Relaxed structures from a DFT study of bis(bis(trimethylsilyl)amido)tin adsorbed on bare Cu(111)

They can include metastable forms and reference structures, such as a clean host or a free molecule. Learned potentials proposed many of the starting structures, and made any amorphous part.

The free adsorbate (C12H36N2Si4Sn), relaxed in r2SCAN+rVV10:
55
C12H36N2Si4Sn
Sn -1.356 0.259 1.099
C -1.13 -2.782 2.513
Si 0.486 -1.838 2.687
C 0.576 -1.226 4.455
C 1.866 -3.07 2.39
N 0.531 -0.537 1.53
Si 2.026 0.227 1.079
C 1.703 1.917 0.336
C 3.108 0.532 2.582
C 3.031 -0.811 -0.117
H -2.008 -2.192 2.791
H -1.278 -3.154 1.496
H -1.115 -3.651 3.177
H 0.479 -2.056 5.161
H 1.517 -0.717 4.668
H -0.234 -0.521 4.661
H 1.829 -3.47 1.374
H 2.859 -2.645 2.546
H 1.758 -3.91 3.082
H 1.084 1.884 -0.56
H 2.655 2.389 0.077
H 1.211 2.572 1.063
H 2.606 1.174 3.31
H 3.402 -0.386 3.094
H 4.027 1.039 2.272
H 2.44 -1.183 -0.955
H 3.465 -1.676 0.388
H 3.857 -0.224 -0.529
C -3.882 1.862 -1.784
Si -2.069 2.141 -1.403
C -1.249 2.959 -2.875
C -1.988 3.373 0.015
N -1.25 0.673 -0.95
Si -0.72 -0.478 -2.14
C -0.457 -2.161 -1.356
C 0.845 0.064 -3.019
C -2.03 -0.734 -3.461
H -4.389 1.404 -0.93
H -4.027 1.207 -2.644
H -4.385 2.809 -1.997
H -1.31 2.36 -3.785
H -0.193 3.162 -2.68
H -1.739 3.915 -3.081
H -2.422 4.323 -0.308
H -2.552 3.056 0.897
H -0.959 3.575 0.323
H 0.297 -2.157 -0.569
H -0.147 -2.875 -2.123
H -1.39 -2.539 -0.927
H 1.251 -0.758 -3.615
H 0.642 0.893 -3.7
H 1.626 0.389 -2.331
H -2.965 -1.098 -3.029
H -2.254 0.174 -4.025
H -1.682 -1.483 -4.177

A slab (C12Cu108H36N2Si4Sn), relaxed in r2SCAN+rVV10 with the first 54 atoms held:
163
Lattice="13.0813 0 0 -6.5407 11.3288 0 0 0 30" pbc="T T F"
Cu 2.907 0 5
Cu 7.267 0 5
Cu 11.628 0 5
Cu 0.727 1.259 5
Cu 5.087 1.259 5
Cu 9.448 1.259 5
Cu -1.454 2.518 5
Cu 2.907 2.518 5
Cu 7.267 2.518 5
Cu 0.727 3.776 5
Cu 5.087 3.776 5
Cu 9.448 3.776 5
Cu -1.454 5.035 5
Cu 2.907 5.035 5
Cu 7.267 5.035 5
Cu -3.634 6.294 5
Cu 0.727 6.294 5
Cu 5.087 6.294 5
Cu -1.454 7.553 5
Cu 2.907 7.553 5
Cu 7.267 7.553 5
Cu -3.634 8.811 5
Cu 0.727 8.811 5
Cu 5.087 8.811 5
Cu -5.814 10.07 5
Cu -1.454 10.07 5
Cu 2.907 10.07 5
Cu 1.454 0 7.056
Cu 5.814 0 7.056
Cu 10.174 0 7.056
Cu -0.727 1.259 7.056
Cu 3.634 1.259 7.056
Cu 7.994 1.259 7.056
Cu 1.454 2.518 7.056
Cu 5.814 2.518 7.056
Cu 10.174 2.518 7.056
Cu -0.727 3.776 7.056
Cu 3.634 3.776 7.056
Cu 7.994 3.776 7.056
Cu -2.907 5.035 7.056
Cu 1.454 5.035 7.056
Cu 5.814 5.035 7.056
Cu -0.727 6.294 7.056
Cu 3.634 6.294 7.056
Cu 7.994 6.294 7.056
Cu -2.907 7.553 7.056
Cu 1.454 7.553 7.056
Cu 5.814 7.553 7.056
Cu -5.087 8.811 7.056
Cu -0.727 8.811 7.056
Cu 3.634 8.811 7.056
Cu -2.907 10.07 7.056
Cu 1.454 10.07 7.056
Cu 5.814 10.07 7.056
Cu 2.178 1.247 9.099
Cu 6.523 1.245 9.113
Cu 10.897 1.243 9.1
Cu 0 2.501 9.108
Cu 4.35 2.498 9.104
Cu 8.711 2.504 9.099
Cu 2.177 3.754 9.109
Cu 6.532 3.761 9.104
Cu 10.895 3.763 9.095
Cu -0.007 5.024 9.097
Cu 4.354 5.022 9.096
Cu 8.713 5.02 9.097
Cu -2.193 6.279 9.094
Cu 2.171 6.279 9.097
Cu 6.531 6.279 9.096
Cu -0.01 7.543 9.095
Cu 4.351 7.539 9.095
Cu 8.709 7.538 9.096
Cu -2.19 8.798 9.097
Cu 2.176 8.798 9.095
Cu 6.534 8.795 9.097
Cu -4.364 10.066 9.103
Cu -0.01 10.056 9.098
Cu 4.356 10.057 9.103
Cu -2.194 11.32 9.112
Cu 2.173 11.316 9.096
Cu 6.539 11.318 9.11
Cu 9.437 1.238 11.127
Cu 7.26 2.5 11.141
Cu 11.61 2.506 11.131
Cu 0.706 3.767 11.132
Cu 5.078 3.769 11.139
Cu 9.438 3.762 11.133
Cu -1.472 5.018 11.135
Cu 2.9 5.034 11.127
Cu 7.258 5.022 11.131
Cu 0.713 6.286 11.127
Cu 5.08 6.282 11.136
Cu 9.433 6.273 11.139
Cu -1.464 7.52 11.126
Cu 2.899 7.537 11.137
Cu 7.253 7.527 11.139
Cu -3.651 8.777 11.124
Cu 0.723 8.788 11.13
Cu 5.075 8.787 11.133
Cu -1.458 10.039 11.134
Cu 2.893 10.048 11.136
Cu 7.253 10.04 11.131
Cu 0.721 11.303 11.129
Cu 5.072 11.309 11.146
Cu 0.709 1.246 11.156
Cu 5.077 1.238 11.173
Cu 2.906 2.53 11.168
Cu -3.655 11.28 11.174
H 11.834 0.583 13.388
Sn 3.062 1.252 13.407
H 7.363 1.928 13.373
H 0.612 4.34 13.428
H -1.05 9.536 13.385
H 4.667 4.26 13.572
H -5.093 9.576 13.581
H 2.342 4.323 13.774
H -2.771 9.512 13.785
H 7.757 3.508 14.071
H 4.897 10.337 14.097
C 1.356 4.323 14.239
C -1.771 9.524 14.217
C 11.794 0.016 14.33
C 7.406 2.5 14.312
C 4.912 4.179 14.638
C -5.334 9.66 14.646
N 4.734 1.168 14.669
N 1.39 1.343 14.673
H -1.423 2.966 14.682
H -1.63 8.572 14.74
H 1.012 10.885 14.651
H 5.635 4.974 14.849
H 1.251 5.269 14.782
H 8.166 2.02 14.933
H 7.026 8.866 14.865
H 11.04 0.501 14.955
Si 5.703 2.553 15.115
Si -6.121 11.288 15.123
H 4.009 4.397 15.211
H -4.429 9.446 15.219
Si 0.96 2.885 15.376
Si -1.367 10.954 15.363
C -0.891 3.063 15.633
C 0.486 10.781 15.605
H -1.076 4.075 16.008
H 0.679 9.768 15.973
H 7.471 0.148 16.315
H -1.334 2.365 16.343
H 2.929 2.991 16.868
H -3.328 10.815 16.862
C 5.961 2.657 16.973
C 1.853 3.122 17.004
C -2.25 10.702 16.994
C -6.367 11.184 16.983
H 6.578 3.536 17.187
H 6.099 10.306 17.202
H -0.337 0.721 17.407
H 6.477 1.792 17.391
H 1.682 4.117 17.422
H -2.061 9.708 17.408
H 5.02 2.776 17.513
H -5.421 11.063 17.515
H 4.605 0.114 17.732
H 1.531 2.384 17.742

A slab (C12Cu108H36N2Si4Sn), relaxed in r2SCAN+rVV10 with the first 54 atoms held:
163
Lattice="13.0813 0 0 -6.5407 11.3288 0 0 0 30" pbc="T T F"
Cu 2.907 0 5
Cu 7.267 0 5
Cu 11.628 0 5
Cu 0.727 1.259 5
Cu 5.087 1.259 5
Cu 9.448 1.259 5
Cu -1.454 2.518 5
Cu 2.907 2.518 5
Cu 7.267 2.518 5
Cu 0.727 3.776 5
Cu 5.087 3.776 5
Cu 9.448 3.776 5
Cu -1.454 5.035 5
Cu 2.907 5.035 5
Cu 7.267 5.035 5
Cu -3.634 6.294 5
Cu 0.727 6.294 5
Cu 5.087 6.294 5
Cu -1.454 7.553 5
Cu 2.907 7.553 5
Cu 7.267 7.553 5
Cu -3.634 8.811 5
Cu 0.727 8.811 5
Cu 5.087 8.811 5
Cu -5.814 10.07 5
Cu -1.454 10.07 5
Cu 2.907 10.07 5
Cu 1.454 0 7.056
Cu 5.814 0 7.056
Cu 10.174 0 7.056
Cu -0.727 1.259 7.056
Cu 3.634 1.259 7.056
Cu 7.994 1.259 7.056
Cu 1.454 2.518 7.056
Cu 5.814 2.518 7.056
Cu 10.174 2.518 7.056
Cu -0.727 3.776 7.056
Cu 3.634 3.776 7.056
Cu 7.994 3.776 7.056
Cu -2.907 5.035 7.056
Cu 1.454 5.035 7.056
Cu 5.814 5.035 7.056
Cu -0.727 6.294 7.056
Cu 3.634 6.294 7.056
Cu 7.994 6.294 7.056
Cu -2.907 7.553 7.056
Cu 1.454 7.553 7.056
Cu 5.814 7.553 7.056
Cu -5.087 8.811 7.056
Cu -0.727 8.811 7.056
Cu 3.634 8.811 7.056
Cu -2.907 10.07 7.056
Cu 1.454 10.07 7.056
Cu 5.814 10.07 7.056
Cu 2.174 1.244 9.103
Cu 6.534 1.244 9.095
Cu 10.894 1.248 9.096
Cu -0.008 2.503 9.099
Cu 4.354 2.502 9.095
Cu 8.71 2.505 9.096
Cu 2.171 3.762 9.097
Cu 6.532 3.763 9.101
Cu 10.893 3.764 9.095
Cu -0.008 5.024 9.097
Cu 4.354 5.019 9.099
Cu 8.711 5.022 9.1
Cu -2.188 6.282 9.1
Cu 2.174 6.276 9.095
Cu 6.539 6.288 9.112
Cu -0.007 7.54 9.097
Cu 4.354 7.536 9.094
Cu 8.708 7.547 9.112
Cu -2.201 8.796 9.116
Cu 2.177 8.799 9.1
Cu 6.54 8.799 9.098
Cu -4.369 10.053 9.095
Cu -0.01 10.056 9.096
Cu 4.354 10.056 9.102
Cu -2.189 11.316 9.098
Cu 2.175 11.316 9.103
Cu 6.54 11.305 9.111
Cu 5.079 1.244 11.135
Cu 9.437 1.243 11.136
Cu 0.713 1.251 11.135
Cu 2.904 2.506 11.128
Cu 7.257 2.492 11.134
Cu 11.614 2.501 11.14
Cu 9.444 3.749 11.128
Cu 0.717 3.762 11.133
Cu 5.074 3.753 11.138
Cu -1.462 5.009 11.134
Cu 2.894 5.013 11.14
Cu 7.255 5.006 11.14
Cu 0.719 6.27 11.133
Cu 5.065 6.267 11.134
Cu 9.447 6.27 11.13
Cu -1.461 7.533 11.134
Cu 2.888 7.528 11.127
Cu 0.72 8.796 11.128
Cu 5.068 8.787 11.124
Cu -1.455 10.056 11.133
Cu 2.892 10.052 11.143
Cu -3.636 11.311 11.139
Cu 0.715 11.312 11.137
Cu 5.075 11.317 11.126
Cu 7.233 7.515 11.182
Cu -3.644 8.811 11.185
Cu 7.265 10.061 11.161
H 0.754 1.36 13.395
H 8.372 4.8 13.415
H -1.186 7.126 13.417
Sn 7.859 8.736 13.405
H 3.775 10.287 13.373
H 4.961 7.001 13.594
H -2.328 10.488 13.6
H 2.248 0.469 13.721
H 6.895 5.705 13.759
H -0.076 8.313 14.112
C 1.404 0.97 14.195
C 7.74 5.195 14.223
H 2.661 9.179 14.187
C -0.879 7.609 14.355
C 3.489 9.876 14.352
H 11.395 1.183 14.619
H -2.237 4.981 14.632
H 1.799 1.84 14.73
C 4.817 7.187 14.664
N -3.865 7.788 14.69
N 6.483 9.702 14.667
C -2.201 10.304 14.673
H 7.341 4.332 14.768
H 3.799 6.86 14.902
H -1.189 10.636 14.927
H 3.116 10.71 14.948
H -0.459 6.823 14.987
Si -2.337 8.5 15.149
Si 4.956 8.992 15.136
H 5.502 6.545 15.219
H -2.898 10.946 15.215
Si -6.203 11.265 15.343
Si 8.819 6.224 15.363
C 11.907 1.024 15.573
C -2.747 5.138 15.587
H -0.827 2.003 15.92
H 9.991 4.158 15.935
H 11.176 0.662 16.296
H -2.015 5.502 16.308
H 7.067 7.058 16.907
H -4.458 10.412 16.886
C 7.952 6.426 17.01
C -2.078 8.451 17.009
C 4.707 9.043 16.998
C -5.328 11.064 16.986
H 3.751 8.566 17.235
H -1.115 8.917 17.24
H 1.554 0.696 17.38
H 7.633 5.463 17.417
H -2.055 7.44 17.417
H 4.673 10.055 17.403
H 5.489 8.498 17.53
H -2.85 9.008 17.545
H 8.605 6.903 17.743
H -5.988 10.61 17.729

A slab (C12Cu108H36N2Si4Sn), relaxed in r2SCAN+rVV10 with the first 54 atoms held:
163
Lattice="13.0813 0 0 -6.5407 11.3288 0 0 0 30" pbc="T T F"
Cu 2.907 0 5
Cu 7.267 0 5
Cu 11.628 0 5
Cu 0.727 1.259 5
Cu 5.087 1.259 5
Cu 9.448 1.259 5
Cu -1.454 2.518 5
Cu 2.907 2.518 5
Cu 7.267 2.518 5
Cu 0.727 3.776 5
Cu 5.087 3.776 5
Cu 9.448 3.776 5
Cu -1.454 5.035 5
Cu 2.907 5.035 5
Cu 7.267 5.035 5
Cu -3.634 6.294 5
Cu 0.727 6.294 5
Cu 5.087 6.294 5
Cu -1.454 7.553 5
Cu 2.907 7.553 5
Cu 7.267 7.553 5
Cu -3.634 8.811 5
Cu 0.727 8.811 5
Cu 5.087 8.811 5
Cu -5.814 10.07 5
Cu -1.454 10.07 5
Cu 2.907 10.07 5
Cu 1.454 0 7.056
Cu 5.814 0 7.056
Cu 10.174 0 7.056
Cu -0.727 1.259 7.056
Cu 3.634 1.259 7.056
Cu 7.994 1.259 7.056
Cu 1.454 2.518 7.056
Cu 5.814 2.518 7.056
Cu 10.174 2.518 7.056
Cu -0.727 3.776 7.056
Cu 3.634 3.776 7.056
Cu 7.994 3.776 7.056
Cu -2.907 5.035 7.056
Cu 1.454 5.035 7.056
Cu 5.814 5.035 7.056
Cu -0.727 6.294 7.056
Cu 3.634 6.294 7.056
Cu 7.994 6.294 7.056
Cu -2.907 7.553 7.056
Cu 1.454 7.553 7.056
Cu 5.814 7.553 7.056
Cu -5.087 8.811 7.056
Cu -0.727 8.811 7.056
Cu 3.634 8.811 7.056
Cu -2.907 10.07 7.056
Cu 1.454 10.07 7.056
Cu 5.814 10.07 7.056
Cu 2.173 1.247 9.099
Cu 6.537 1.247 9.095
Cu 10.896 1.244 9.101
Cu -0.003 2.515 9.113
Cu 4.354 2.508 9.098
Cu 8.715 2.502 9.097
Cu 2.17 3.77 9.1
Cu 6.534 3.765 9.101
Cu 10.895 3.762 9.103
Cu -0.003 5.023 9.094
Cu 4.342 5.021 9.111
Cu 8.715 5.022 9.096
Cu -2.19 6.279 9.095
Cu 2.171 6.272 9.107
Cu 6.534 6.279 9.1
Cu -0.001 7.528 9.113
Cu 4.354 7.538 9.1
Cu 8.714 7.541 9.096
Cu -2.187 8.798 9.095
Cu 2.174 8.797 9.101
Cu 6.535 8.797 9.097
Cu -4.371 10.059 9.101
Cu -0.007 10.057 9.097
Cu 4.353 10.056 9.095
Cu -2.19 11.317 9.099
Cu 2.173 11.315 9.095
Cu 6.531 11.314 9.095
Cu 0.716 1.234 11.125
Cu 5.089 1.237 11.123
Cu 9.434 1.237 11.135
Cu 2.904 2.494 11.123
Cu 7.261 2.497 11.139
Cu 11.61 2.491 11.143
Cu 5.089 3.752 11.14
Cu 9.429 3.758 11.132
Cu -1.47 5.021 11.137
Cu 7.262 5.016 11.139
Cu 5.092 6.278 11.132
Cu 9.431 6.275 11.135
Cu -1.473 7.537 11.124
Cu 2.899 7.543 11.133
Cu 7.262 7.537 11.134
Cu -3.646 8.791 11.136
Cu 0.719 8.794 11.133
Cu 5.083 8.803 11.129
Cu -1.465 10.052 11.127
Cu 2.9 10.056 11.136
Cu 7.257 10.052 11.141
Cu -3.643 11.304 11.14
Cu 0.722 11.312 11.134
Cu 5.078 11.303 11.136
Cu 0.702 3.764 11.163
Cu 2.927 5.016 11.185
Cu 0.706 6.27 11.175
H 2.805 0.739 13.407
H -1.158 2.035 13.409
Sn 1.554 4.928 13.406
H 4.234 7.806 13.458
H 0.35 9.129 13.473
H 4.708 3.778 13.566
H -1.645 6.08 13.555
H -1.406 3.752 13.753
H 4.491 6.095 13.797
H -1.328 9.206 14.018
H 4.435 0.606 14.08
C -1.263 2.776 14.217
C 3.388 0.8 14.336
C 4.335 7.068 14.266
C -0.3 9.032 14.353
C 4.683 3.52 14.632
C -1.614 6.315 14.625
H 0.496 0.228 14.663
N 1.68 3.258 14.673
N 1.391 6.568 14.7
H 2.574 9.604 14.725
H 10.897 2.531 14.756
H 5.578 2.92 14.827
H -2.508 6.91 14.835
H 5.247 7.316 14.817
H -0.03 9.841 15.036
H -3.495 11.317 14.982
Si 3.191 2.502 15.122
Si -0.123 7.325 15.133
H 4.777 4.443 15.207
H -1.705 5.382 15.184
Si 0.215 2.597 15.361
Si 2.85 7.228 15.402
C 0.313 0.739 15.612
C 2.744 9.083 15.672
H 12.416 0.408 15.976
H 3.717 9.411 16.053
H 1.06 0.403 16.33
H 1.987 9.412 16.383
H -0.211 4.513 16.865
H 3.279 5.301 16.891
C 3.336 2.271 16.981
C -0.163 3.43 16.993
C 3.216 6.381 17.03
C -0.288 7.543 16.993
H 4.299 1.797 17.195
H -1.247 8.026 17.201
H 2.56 1.629 17.4
H -1.116 3.094 17.41
H 0.491 8.17 17.429
H 3.309 3.22 17.519
H -0.279 6.588 17.522
H 4.16 6.723 17.463
H 0.62 3.226 17.727
H 2.423 6.568 17.757

The free adsorbate (C12H36N2Si4Sn), relaxed in r2SCAN+rVV10:
55
C12H36N2Si4Sn
Sn 0.16 0.099 -1.745
C -1.714 2.915 -1.399
Si -0.08 3.117 -0.491
C 0.973 4.302 -1.49
C -0.461 3.894 1.171
N 0.647 1.556 -0.314
Si 1.975 1.216 0.745
C 3.008 -0.173 0.011
C 3.125 2.689 0.911
C 1.441 0.671 2.451
H -1.602 2.481 -2.399
H -2.413 2.294 -0.835
H -2.188 3.891 -1.539
H 0.443 5.243 -1.663
H 1.912 4.538 -0.987
H 1.219 3.876 -2.466
H -1.161 3.284 1.746
H 0.431 4.038 1.782
H -0.919 4.877 1.027
H 2.461 -1.116 -0.035
H 3.886 -0.353 0.637
H 3.374 0.067 -0.992
H 3.557 2.964 -0.054
H 2.642 3.576 1.324
H 3.95 2.428 1.58
H 0.915 -0.284 2.395
H 0.771 1.393 2.922
H 2.309 0.54 3.103
C -1.044 -4.3 -1.442
Si 0.19 -3.018 -0.843
C 1.073 -3.719 0.654
C 1.447 -2.864 -2.239
N -0.498 -1.465 -0.491
Si -2.017 -1.235 0.327
C -3.317 -0.764 -0.947
C -1.949 0.119 1.615
C -2.636 -2.773 1.203
H -1.743 -3.88 -2.169
H -1.625 -4.741 -0.632
H -0.508 -5.115 -1.937
H 0.384 -3.863 1.489
H 1.874 -3.064 1.002
H 1.515 -4.691 0.42
H 1.941 -3.834 -2.353
H 0.975 -2.634 -3.197
H 2.242 -2.133 -2.069
H -3.061 0.152 -1.49
H -4.294 -0.597 -0.485
H -3.43 -1.557 -1.691
H -2.965 0.413 1.895
H -1.442 -0.22 2.521
H -1.417 1 1.258
H -3.017 -3.53 0.518
H -1.876 -3.235 1.836
H -3.462 -2.477 1.855

A slab (C12Cu108H36N2Si4Sn), relaxed in rev-vdW-DF2 with the first 54 atoms held:
163
Lattice="13.2553 0 0 -6.6277 11.4794 0 0 0 30.399" pbc="T T F"
Cu 2.946 0 5.066
Cu 7.364 0 5.066
Cu 11.783 0 5.066
Cu 0.737 1.276 5.066
Cu 5.155 1.276 5.066
Cu 9.574 1.276 5.066
Cu -1.473 2.551 5.066
Cu 2.946 2.551 5.066
Cu 7.364 2.551 5.066
Cu 0.737 3.826 5.066
Cu 5.155 3.826 5.066
Cu 9.574 3.826 5.066
Cu -1.473 5.102 5.066
Cu 2.946 5.102 5.066
Cu 7.364 5.102 5.066
Cu -3.682 6.378 5.066
Cu 0.737 6.378 5.066
Cu 5.155 6.378 5.066
Cu -1.473 7.654 5.066
Cu 2.946 7.654 5.066
Cu 7.364 7.654 5.066
Cu -3.682 8.928 5.066
Cu 0.737 8.928 5.066
Cu 5.155 8.928 5.066
Cu -5.891 10.204 5.066
Cu -1.473 10.204 5.066
Cu 2.946 10.204 5.066
Cu 1.473 0 7.15
Cu 5.891 0 7.15
Cu 10.309 0 7.15
Cu -0.737 1.276 7.15
Cu 3.682 1.276 7.15
Cu 8.1 1.276 7.15
Cu 1.473 2.551 7.15
Cu 5.891 2.551 7.15
Cu 10.309 2.551 7.15
Cu -0.737 3.826 7.15
Cu 3.682 3.826 7.15
Cu 8.1 3.826 7.15
Cu -2.946 5.102 7.15
Cu 1.473 5.102 7.15
Cu 5.891 5.102 7.15
Cu -0.737 6.378 7.15
Cu 3.682 6.378 7.15
Cu 8.1 6.378 7.15
Cu -2.946 7.654 7.15
Cu 1.473 7.654 7.15
Cu 5.891 7.654 7.15
Cu -5.155 8.928 7.15
Cu -0.737 8.928 7.15
Cu 3.682 8.928 7.15
Cu -2.946 10.204 7.15
Cu 1.473 10.204 7.15
Cu 5.891 10.204 7.15
Cu 2.198 1.257 9.214
Cu 6.62 1.26 9.216
Cu 11.037 1.251 9.227
Cu -0.011 2.534 9.216
Cu 4.406 2.534 9.217
Cu 8.825 2.534 9.216
Cu 2.199 3.81 9.216
Cu 6.617 3.812 9.215
Cu 11.036 3.808 9.22
Cu -0.009 5.083 9.214
Cu 4.408 5.085 9.217
Cu 8.828 5.087 9.214
Cu -2.219 6.358 9.214
Cu 2.203 6.367 9.226
Cu 6.619 6.359 9.211
Cu -0.01 7.636 9.214
Cu 4.406 7.646 9.229
Cu 8.826 7.638 9.215
Cu -2.215 8.911 9.214
Cu 2.209 8.916 9.233
Cu 6.604 8.912 9.23
Cu -4.427 10.186 9.216
Cu -0.009 10.188 9.214
Cu 4.407 10.182 9.223
Cu 2.207 11.45 9.226
Cu -2.218 11.466 9.213
Cu 6.612 11.459 9.227
Cu 0.729 1.256 11.283
Cu 5.14 1.253 11.289
Cu 9.551 1.258 11.276
Cu 2.932 2.523 11.284
Cu 7.345 2.531 11.287
Cu 11.77 2.531 11.283
Cu 0.721 3.803 11.281
Cu 5.143 3.796 11.281
Cu 9.556 3.806 11.281
Cu -1.487 5.081 11.285
Cu 2.93 5.073 11.281
Cu 7.353 5.071 11.286
Cu 0.715 6.349 11.281
Cu 5.149 6.346 11.275
Cu 9.56 6.35 11.288
Cu -1.493 7.623 11.282
Cu 2.926 7.623 11.311
Cu 7.36 7.617 11.274
Cu -3.687 8.899 11.276
Cu 0.709 8.903 11.274
Cu 5.161 8.887 11.338
Cu -1.498 10.184 11.275
Cu 2.912 10.198 11.34
Cu 7.36 10.182 11.276
Cu -3.692 11.46 11.282
Cu 0.712 11.464 11.275
Cu 5.149 11.464 11.309
H 11.865 2.261 13.57
H 2.779 5.25 13.563
H 0.166 8.748 13.592
Sn 4.01 9.492 13.636
H -5.376 10.243 13.607
H 8.752 0.858 13.786
H 5.906 6.655 13.78
H 7.074 8.705 13.992
H 0.956 10.287 14.009
C 0.485 9.392 14.435
C 7.546 9.591 14.438
H 3.824 4.175 14.526
C 11.55 2.489 14.608
H 10.845 3.336 14.562
C 3.113 5.014 14.593
C 8.913 1.026 14.865
H 1.041 1.224 14.919
H 0.367 6.272 14.896
C 5.745 6.485 14.859
N 3.134 8.025 14.904
N 4.894 10.957 14.904
H -4.801 9.25 14.963
H -0.432 9.718 14.955
H 8.532 2.037 15.087
H 2.227 4.666 15.145
H 6.132 5.475 15.078
H -0.809 2.822 15.151
H 8.292 0.31 15.422
Si 10.722 0.973 15.374
Si 3.936 6.529 15.367
H 6.364 7.202 15.417
Si 1.553 8.362 15.597
Si 6.472 10.613 15.6
C 0.522 6.802 15.85
C 0.877 0.689 15.869
H 1.864 0.369 16.242
H -0.469 7.116 16.219
H 0.465 1.4 16.598
H 0.933 6.089 16.578
H 5.695 8.791 17.121
H 2.316 10.18 17.127
C 10.733 1.213 17.247
C 3.921 6.279 17.239
C 1.724 9.26 17.242
C 6.293 9.706 17.241
H 10.199 2.148 17.486
H 4.458 5.345 17.474
H 7.276 9.421 17.649
H 0.739 9.538 17.65
H 11.745 1.298 17.667
H 2.908 6.188 17.655
H 10.219 0.393 17.77
H 4.43 7.098 17.769
H 2.235 8.632 17.986
H 5.784 10.335 17.987

A slab (C12Cu108H36N2Si4Sn), relaxed in vdW-DF2 with the first 54 atoms held:
163
Lattice="13.7917 0 0 -6.8958 11.9439 0 0 0 31.629" pbc="T T F"
Cu 3.065 0 5.271
Cu 7.662 0 5.271
Cu 12.259 0 5.271
Cu 0.766 1.327 5.271
Cu 5.363 1.327 5.271
Cu 9.961 1.327 5.271
Cu -1.533 2.655 5.271
Cu 3.065 2.655 5.271
Cu 7.662 2.655 5.271
Cu 0.767 3.981 5.271
Cu 5.363 3.981 5.271
Cu 9.961 3.981 5.271
Cu -1.533 5.308 5.271
Cu 3.065 5.308 5.271
Cu 7.662 5.308 5.271
Cu -3.831 6.636 5.271
Cu 0.766 6.636 5.271
Cu 5.363 6.636 5.271
Cu -1.533 7.963 5.271
Cu 3.065 7.963 5.271
Cu 7.662 7.963 5.271
Cu -3.831 9.289 5.271
Cu 0.767 9.289 5.271
Cu 5.363 9.289 5.271
Cu -6.13 10.617 5.271
Cu -1.533 10.617 5.271
Cu 3.065 10.617 5.271
Cu 1.533 0 7.439
Cu 6.13 0 7.439
Cu 10.726 0 7.439
Cu -0.766 1.327 7.439
Cu 3.831 1.327 7.439
Cu 8.428 1.327 7.439
Cu 1.533 2.655 7.439
Cu 6.13 2.655 7.439
Cu 10.726 2.655 7.439
Cu -0.766 3.981 7.439
Cu 3.831 3.981 7.439
Cu 8.428 3.981 7.439
Cu -3.065 5.308 7.439
Cu 1.533 5.308 7.439
Cu 6.13 5.308 7.439
Cu -0.767 6.636 7.439
Cu 3.831 6.636 7.439
Cu 8.428 6.636 7.439
Cu -3.065 7.963 7.439
Cu 1.533 7.963 7.439
Cu 6.13 7.963 7.439
Cu -5.363 9.289 7.439
Cu -0.767 9.289 7.439
Cu 3.831 9.289 7.439
Cu -3.065 10.617 7.439
Cu 1.533 10.617 7.439
Cu 6.13 10.617 7.439
Cu 2.285 1.297 9.586
Cu 6.885 1.299 9.587
Cu 11.475 1.296 9.587
Cu -0.016 2.625 9.586
Cu 4.581 2.625 9.588
Cu 9.176 2.625 9.586
Cu 2.282 3.951 9.586
Cu 6.88 3.955 9.587
Cu 11.475 3.954 9.589
Cu -0.017 5.278 9.585
Cu 4.581 5.281 9.585
Cu 9.178 5.283 9.586
Cu -2.316 6.606 9.587
Cu 2.281 6.607 9.583
Cu 6.881 6.605 9.58
Cu -0.017 7.934 9.582
Cu 4.582 7.95 9.607
Cu 9.174 7.938 9.586
Cu -2.311 9.261 9.585
Cu 2.297 9.274 9.611
Cu 6.858 9.264 9.608
Cu -4.611 10.587 9.584
Cu -0.016 10.59 9.582
Cu 4.578 10.579 9.612
Cu -2.312 11.919 9.585
Cu 2.296 11.898 9.604
Cu 6.878 11.914 9.587
Cu 0.757 1.291 11.745
Cu 9.932 1.292 11.734
Cu 12.237 2.623 11.737
Cu 0.742 3.94 11.745
Cu 5.342 3.935 11.746
Cu 9.933 3.943 11.746
Cu 3.039 5.257 11.735
Cu 7.641 5.261 11.75
Cu 0.729 6.588 11.743
Cu 5.348 6.585 11.732
Cu -1.561 7.918 11.749
Cu 3.022 7.895 11.733
Cu 7.644 7.913 11.736
Cu -3.847 9.245 11.739
Cu 0.731 9.244 11.727
Cu -1.564 10.577 11.74
Cu 7.648 10.58 11.726
Cu -3.849 11.904 11.748
Cu 0.738 11.907 11.736
Cu 5.361 11.931 11.734
Cu 5.342 1.285 11.751
Cu 3.045 2.608 11.75
Cu 7.635 2.616 11.75
Cu -1.559 5.271 11.751
Cu 9.936 6.593 11.751
Cu 5.354 9.228 11.854
Cu 3.029 10.594 11.855
H 12.358 2.343 14.235
H 2.956 5.536 14.231
H 0.29 9.408 14.356
Sn 4.21 9.908 14.373
H -5.65 10.406 14.356
H 9.462 0.963 14.481
H 5.862 6.913 14.477
H 7.265 8.935 14.771
H 1.158 10.882 14.778
C 7.788 9.793 15.194
C 0.639 10.019 15.196
C 12.334 2.447 15.326
C 2.99 5.425 15.322
H 3.516 4.488 15.538
C 5.718 6.729 15.546
C 9.606 1.144 15.551
H 11.813 3.385 15.553
H 9.287 2.174 15.741
H -0.425 2.547 15.667
H 1.961 5.319 15.67
H 6.038 5.697 15.733
N 3.196 8.449 15.675
H -5.119 9.408 15.712
H -0.25 10.399 15.714
N 5.231 11.365 15.675
H 1.297 0.93 15.805
H 0.237 6.938 15.805
H 8.929 0.489 16.104
Si 11.412 0.979 16.11
Si 3.912 6.891 16.107
H 6.395 7.382 16.101
Si 1.651 8.936 16.386
Si 6.776 10.877 16.384
C 1.044 0.399 16.727
C 0.489 7.468 16.728
H -0.443 7.87 17.142
H -4.921 11.94 17.14
H 0.658 1.126 17.443
H 0.876 6.741 17.444
H 5.865 9.068 17.87
H 2.56 10.745 17.872
C 11.402 1.246 17.995
C 3.925 6.622 17.992
C 1.917 9.874 18.014
C 6.511 9.938 18.011
H 10.894 2.188 18.225
H 4.433 5.678 18.22
H 12.405 1.304 18.424
H 2.922 6.562 18.421
H 7.461 9.587 18.427
H 0.966 10.223 18.431
H 10.866 0.446 18.513
H 4.461 7.421 18.51
H 2.396 9.234 18.76
H 6.034 10.578 18.759
